Relaxed structures: P4/mcc TaTe4(100) on Fm-3m MgO(100)

1 cell of TaTe4(100) on 5 of MgO(100), with [001] along [01-3]; the film is strained by +1.0% and −3.6% in the plane and +0.2% along its normal. The learned potential PET-MAD placed the film on the substrate, for up to three pairs of terminations. DFT then relaxed up to 6 Å on each side of the interface, with the rest of the substrate held and the rest of the film rigid, and the same atoms of each slab alone.

The interface (45 Mg, 45 O, 4 Ta and 16 Te atoms), relaxed in r2SCAN+rVV10:
110
Lattice="2.9591 5.9181 0 -5.9181 2.9591 0 0 0 44.8" pbc="T T F"
O -1.482 1.479 7.112
Mg -2.962 2.959 7.128
Mg -0.003 2.959 7.128
O -4.441 4.438 7.112
O -1.482 4.438 7.112
O 1.477 4.438 7.112
Mg -2.962 5.918 7.128
Mg -0.003 5.918 7.128
Mg 2.956 5.918 7.128
O -1.482 7.397 7.112
Mg -1.482 1.479 9.216
O -2.962 2.958 9.235
O -0.003 2.959 9.235
Mg -4.441 4.439 9.216
Mg -1.482 4.439 9.216
Mg 1.477 4.439 9.216
O -2.962 5.918 9.235
O -0.003 5.918 9.235
O 2.956 5.918 9.235
Mg -1.482 7.397 9.216
O -1.481 1.479 11.328
Mg -2.961 2.959 11.311
Mg -0.002 2.959 11.311
O -4.44 4.438 11.328
O -1.481 4.438 11.328
O 1.478 4.438 11.328
Mg -2.961 5.918 11.311
Mg -0.002 5.918 11.311
Mg 2.957 5.918 11.311
O -1.481 7.397 11.328
O 0 0 13.411
Mg -1.48 1.48 13.411
O -2.959 2.959 13.411
O 0 2.959 13.411
Mg -4.439 4.439 13.411
Mg -1.48 4.439 13.411
Mg 1.48 4.439 13.411
O -2.959 5.918 13.411
O 0 5.918 13.411
Mg -1.48 7.398 13.411
Mg 0 0 15.503
O -1.48 1.48 15.503
Mg -2.959 2.959 15.503
Mg 0 2.959 15.503
O -4.439 4.439 15.503
O -1.48 4.439 15.503
O 1.48 4.439 15.503
Mg -2.959 5.918 15.503
Mg 0 5.918 15.503
O -1.48 7.398 15.503
O 0 0 17.595
Mg -1.48 1.48 17.595
O -2.959 2.959 17.595
O 0 2.959 17.595
Mg -4.439 4.439 17.595
Mg -1.48 4.439 17.595
Mg 1.48 4.439 17.595
O -2.959 5.918 17.595
O 0 5.918 17.595
Mg -1.48 7.398 17.595
Mg 0 0 19.694
O -1.479 1.48 19.692
Mg -2.959 2.959 19.693
Mg 0.001 2.959 19.694
O -4.438 4.438 19.692
O -1.479 4.439 19.692
O 1.48 4.439 19.692
Mg -2.959 5.918 19.694
Mg 0.001 5.918 19.693
O -1.479 7.397 19.692
O 0.001 0 21.788
Mg -1.477 1.479 21.794
O -2.959 2.959 21.787
O 0.002 2.959 21.788
Mg -4.438 4.439 21.797
Mg -1.479 4.439 21.793
Mg 1.48 4.438 21.797
O -2.959 5.918 21.788
O 0.001 5.918 21.787
Mg -1.481 7.398 21.794
O -1.474 1.474 23.903
Mg -5.917 2.959 23.881
Mg -2.957 2.955 23.872
Mg 0 2.956 23.88
O -4.439 4.442 23.916
O -1.479 4.438 23.898
O 1.481 4.435 23.916
Mg -2.958 5.92 23.88
Mg -0.001 5.922 23.872
O -1.483 7.402 23.903
Te -2.788 3.223 26.99
Te -0.163 5.633 26.991
Te -0.307 1.991 28.132
Te -2.641 6.864 28.134
Ta -1.476 4.426 29.201
Ta 0.006 7.389 29.216
Te -4.179 3.934 30.129
Te 1.228 4.923 30.129
Te -1.349 2.521 31.365
Te -1.6 6.335 31.363
Te -3.127 3.407 33.543
Te 0.174 5.452 33.544
Te -0.255 1.971 34.791
Te -2.698 6.892 34.785
Ta -1.478 4.435 35.675
Ta 0.004 7.393 35.673
Te -4.123 3.903 36.764
Te 1.164 4.958 36.761
Te -1.662 2.674 37.906
Te -1.292 6.19 37.907

The strained slab of P4/mcc TaTe4(100) alone (4 Ta and 16 Te atoms), relaxed in r2SCAN+rVV10:
20
Lattice="2.9591 5.9181 0 -5.9181 2.9591 0 0 0 24" pbc="T T F"
Te -2.743 3.216 6.445
Te -0.197 5.642 6.445
Te -0.296 1.993 7.646
Te -2.644 6.866 7.647
Ta -1.47 4.429 8.698
Ta 0.01 7.389 8.698
Te -4.16 3.925 9.623
Te 1.221 4.934 9.623
Te -1.347 2.519 10.858
Te -1.591 6.34 10.857
Te -3.119 3.411 13.031
Te 0.182 5.456 13.032
Te -0.247 1.976 14.28
Te -2.69 6.896 14.273
Ta -2.948 1.479 15.161
Ta -1.47 4.44 15.163
Te 1.171 4.963 16.249
Te -4.115 3.907 16.253
Te -1.654 2.679 17.394
Te -1.284 6.195 17.396
